Relaxed point defects in MnAl3Ta2 (R-3m)

Each is one defect in a periodic cell, named by the atoms that it adds and removes. Nearby atoms may have rearranged, and its site needn't be the most stable one. Unless it was free, the lattice is the bulk crystal's, which may come from another functional.

One Ta vacancy (Al48Mn16Ta31), relaxed in r2SCAN:
95
Lattice="0.0022 -0.0013 12.2461 10.1666 5.8546 4.0833 10.158 17.5839 24.4922" pbc="T T T"
Al 1.128 0.829 2.036
Ta 5.07 2.924 3.567
Mn 2.467 1.436 4.08
Ta 7.592 4.371 4.576
Al 3.807 2.209 6.105
Al 5.091 4.404 6.126
Mn 7.778 7.254 8.113
Mn 5.076 2.931 8.166
Ta 2.533 1.472 8.676
Ta 5.094 5.869 8.673
Al 10.172 5.871 8.678
Al 3.804 3.673 10.199
Al 6.344 3.661 10.212
Al 7.598 5.858 10.219
Al 8.877 8.099 10.218
Al 11.45 8.092 10.235
Ta 2.548 1.5 11.734
Ta 5.076 5.882 11.722
Ta 12.705 10.266 11.731
Mn 7.62 4.396 12.242
Mn 10.15 8.78 12.24
Ta 7.611 7.323 12.744
Ta 5.063 2.923 12.756
Al 2.536 2.942 14.295
Al 3.804 5.143 14.285
Al 6.339 5.128 14.274
Al 8.882 5.132 14.29
Al 5.076 7.335 14.276
Al 10.161 7.339 14.283
Al 6.348 9.532 14.273
Al 8.89 9.544 14.269
Al 11.432 9.541 14.272
Al 12.691 11.747 14.29
Ta 7.594 7.332 15.759
Ta 10.155 11.729 15.816
Mn 5.079 5.866 16.324
Mn 7.616 10.227 16.327
Mn 12.708 10.27 16.323
Mn 10.035 5.961 16.383
Ta 5.084 8.785 16.841
Ta 10.186 8.856 16.82
Ta 12.693 13.216 16.842
Al 6.517 6.521 18.326
Al 7.773 8.698 18.332
Al 10.153 13.198 18.343
Al 3.868 6.627 18.384
Al 6.357 10.937 18.382
Al 8.89 10.997 18.37
Al 11.435 11.012 18.367
Ta 5.094 8.775 19.894
Ta 10.218 8.869 19.921
Ta 12.712 13.203 19.9
Mn 10.168 11.747 20.414
Ta 7.63 10.268 20.922
Ta 12.7 10.256 20.927
Ta 10.161 14.684 20.923
Al 6.35 8.063 22.4
Al 10.161 10.274 22.464
Al 8.886 12.47 22.453
Al 11.449 12.464 22.45
Al 12.703 14.663 22.456
Al 11.416 16.867 22.507
Al 13.97 16.85 22.455
Ta 7.613 10.282 23.968
Ta 10.15 14.671 23.982
Ta 17.769 19.026 23.982
Mn 12.699 13.199 24.495
Mn 15.226 17.581 24.494
Ta 10.152 11.732 25.007
Ta 12.658 16.136 25.033
Al 7.614 11.733 26.537
Al 8.885 13.931 26.539
Al 13.966 13.934 26.53
Al 11.412 13.991 26.536
Al 15.232 16.122 26.528
Al 10.009 16.216 26.521
Al 13.908 18.307 26.533
Al 16.492 18.319 26.539
Al 17.768 20.514 26.524
Ta 12.678 16.128 28.059
Mn 10.138 14.747 28.575
Mn 15.24 14.664 28.563
Mn 17.778 19.064 28.573
Ta 15.238 17.599 29.09
Al 11.438 15.371 30.634
Al 13.969 15.391 30.62
Al 12.725 17.594 30.634
Al 16.501 19.775 30.616
Ta 15.252 17.59 32.145
Ta 10.157 17.577 32.213
Ta 17.754 21.927 32.163
Mn 12.684 16.144 32.664
Ta 17.77 19.04 33.178
Al 15.245 19.037 34.694
Al 19.033 21.218 34.726

One Mn vacancy (Al48Mn15Ta32, net moment 3.1 μB), relaxed in r2SCAN:
95
Lattice="0.0022 -0.0013 12.2461 10.1666 5.8546 4.0833 10.158 17.5839 24.4922" pbc="T T T"
Al 1.265 0.731 1.883
Al 1.265 2.189 6.123
Al 3.803 2.191 6.115
Al 5.077 4.39 6.125
Ta 2.534 4.38 7.648
Ta 7.652 4.409 7.63
Mn 7.658 7.316 8.146
Mn 5.087 2.936 8.165
Ta 2.535 1.467 8.7
Ta 5.091 5.869 8.678
Al 3.819 3.667 10.204
Al 7.633 5.856 10.203
Al 8.897 8.048 10.205
Al 6.36 8.052 10.199
Ta 2.61 1.504 11.728
Ta 5.096 5.872 11.733
Mn 2.558 4.425 12.246
Mn 10.159 8.731 12.266
Ta 7.627 7.306 12.78
Al 2.536 2.927 14.283
Al 3.813 5.125 14.289
Al 6.358 5.13 14.293
Al 5.074 7.328 14.286
Al 6.344 9.527 14.287
Al 8.89 9.512 14.295
Al 11.438 9.512 14.293
Al 12.703 11.717 14.286
Al 8.9 5.123 14.433
Al 10.17 7.314 14.447
Ta 7.563 7.347 15.812
Ta 10.157 11.714 15.817
Mn 5.062 5.85 16.33
Mn 7.606 10.272 16.33
Ta 10.168 8.865 16.847
Ta 12.708 13.202 16.842
Al 8.901 6.585 18.219
Al 3.812 6.594 18.369
Al 6.359 6.584 18.365
Al 7.631 8.788 18.361
Al 6.348 10.987 18.369
Al 8.892 10.994 18.372
Al 11.438 10.993 18.372
Al 10.16 13.195 18.365
Ta 5.08 8.777 19.901
Ta 10.174 8.781 19.876
Ta 7.619 13.179 19.895
Ta 12.708 13.195 19.897
Mn 10.17 11.725 20.411
Ta 12.697 10.236 20.927
Ta 7.633 10.264 20.926
Ta 15.235 14.639 20.92
Ta 10.164 14.684 20.945
Al 8.889 12.444 22.449
Al 10.166 10.241 22.461
Al 11.435 12.444 22.451
Al 12.695 14.65 22.457
Al 13.969 16.853 22.461
Al 11.426 16.852 22.602
Ta 7.63 10.256 23.978
Ta 10.158 14.592 23.977
Mn 5.085 8.797 24.492
Mn 7.607 13.165 24.492
Mn 12.709 13.159 24.492
Mn 15.266 17.573 24.492
Ta 10.155 11.703 25.001
Ta 12.754 16.074 25.01
Al 10.16 16.12 26.389
Al 7.623 11.719 26.535
Al 8.887 13.923 26.525
Al 11.437 13.922 26.529
Al 13.982 13.908 26.536
Al 15.252 16.109 26.534
Al 13.966 18.306 26.527
Al 16.513 18.311 26.533
Al 17.79 20.507 26.543
Ta 12.687 16.109 28.041
Ta 15.233 20.496 28.067
Mn 10.158 14.676 28.559
Mn 12.655 19.014 28.556
Ta 15.242 17.585 29.09
Ta 17.733 21.942 29.091
Al 8.893 15.391 30.615
Al 11.429 15.389 30.618
Al 13.967 15.384 30.623
Al 12.695 17.58 30.617
Al 16.508 19.77 30.619
Ta 15.248 17.592 32.142
Ta 10.154 17.569 32.196
Mn 12.68 16.14 32.676
Ta 20.316 23.426 33.118
Ta 17.78 19.037 33.173
Al 15.251 19.047 34.695
Al 16.523 21.246 34.703
Mn 17.808 21.983 36.755
Ta 15.242 20.503 37.251

One Al vacancy (Al47Mn16Ta32), relaxed in r2SCAN:
95
Lattice="0.0022 -0.0013 12.2461 10.1666 5.8546 4.0833 10.158 17.5839 24.4922" pbc="T T T"
Ta 7.621 4.395 4.594
Al 5.028 4.349 6.105
Al 1.284 2.006 6.178
Ta 7.624 4.398 7.649
Ta 2.536 4.353 7.656
Mn 5.085 2.928 8.171
Ta 10.1 5.84 8.648
Ta 2.546 1.494 8.732
Ta 5.08 5.866 8.673
Al 3.814 3.662 10.216
Al 6.355 3.66 10.207
Al 7.609 5.857 10.203
Al 8.897 8.045 10.206
Al 6.352 8.056 10.204
Ta 2.551 1.48 11.747
Ta 5.083 5.872 11.738
Ta 10.104 5.842 11.763
Mn 2.547 4.398 12.258
Mn 7.611 4.384 12.252
Mn 10.164 8.774 12.253
Ta 7.606 7.317 12.764
Al 2.544 2.921 14.34
Al 3.808 5.131 14.292
Al 6.344 5.142 14.29
Al 8.887 5.125 14.299
Al 10.155 7.325 14.302
Al 5.031 7.37 14.3
Al 6.347 9.533 14.287
Al 8.892 9.522 14.289
Al 11.433 9.521 14.3
Al 12.705 11.717 14.288
Ta 7.609 7.317 15.817
Ta 10.164 11.712 15.821
Mn 5.067 5.854 16.328
Mn 10.167 5.862 16.33
Mn 7.628 10.248 16.334
Ta 2.532 4.365 16.847
Ta 12.708 13.226 16.837
Ta 10.175 8.799 16.853
Al 6.342 6.573 18.369
Al 8.887 6.585 18.361
Al 7.623 8.789 18.37
Al 6.359 10.992 18.378
Al 8.904 11.005 18.371
Al 11.441 10.989 18.373
Al 10.216 13.229 18.388
Ta 10.177 8.779 19.91
Ta 7.623 13.183 19.899
Ta 12.714 13.212 19.892
Mn 7.618 7.329 20.405
Mn 10.179 11.723 20.411
Ta 7.637 10.26 20.922
Ta 10.163 14.678 20.913
Ta 15.235 14.653 20.913
Al 10.215 10.208 22.44
Al 8.902 12.435 22.449
Al 11.438 12.446 22.448
Al 13.972 12.443 22.449
Al 12.702 14.656 22.4
Al 13.979 16.855 22.459
Ta 7.64 10.26 23.975
Ta 15.238 14.633 23.97
Ta 10.172 14.66 23.968
Mn 7.635 13.193 24.487
Mn 12.699 13.179 24.481
Mn 15.245 17.57 24.493
Ta 10.163 11.705 25.001
Ta 12.695 16.098 24.992
Al 7.637 11.72 26.536
Al 8.891 13.917 26.532
Al 11.432 13.915 26.524
Al 13.979 13.911 26.523
Al 10.151 16.113 26.517
Al 15.258 16.107 26.521
Al 11.423 18.308 26.527
Al 13.98 18.305 26.53
Al 16.526 18.307 26.524
Al 17.784 20.508 26.534
Ta 12.7 16.084 28.007
Ta 15.239 20.484 28.072
Mn 10.161 14.649 28.568
Mn 15.248 14.658 28.57
Mn 12.69 18.864 28.634
Ta 7.622 13.179 29.091
Ta 15.309 17.59 29.059
Al 11.449 15.571 30.565
Al 13.963 15.572 30.562
Al 16.512 19.77 30.616
Al 13.955 19.59 30.667
Ta 15.313 17.592 32.174
Mn 12.714 16.297 32.598
Al 11.425 16.856 34.701
Al 15.253 19.048 34.714
Al 19.059 21.245 34.699
Ta 15.232 20.501 37.264
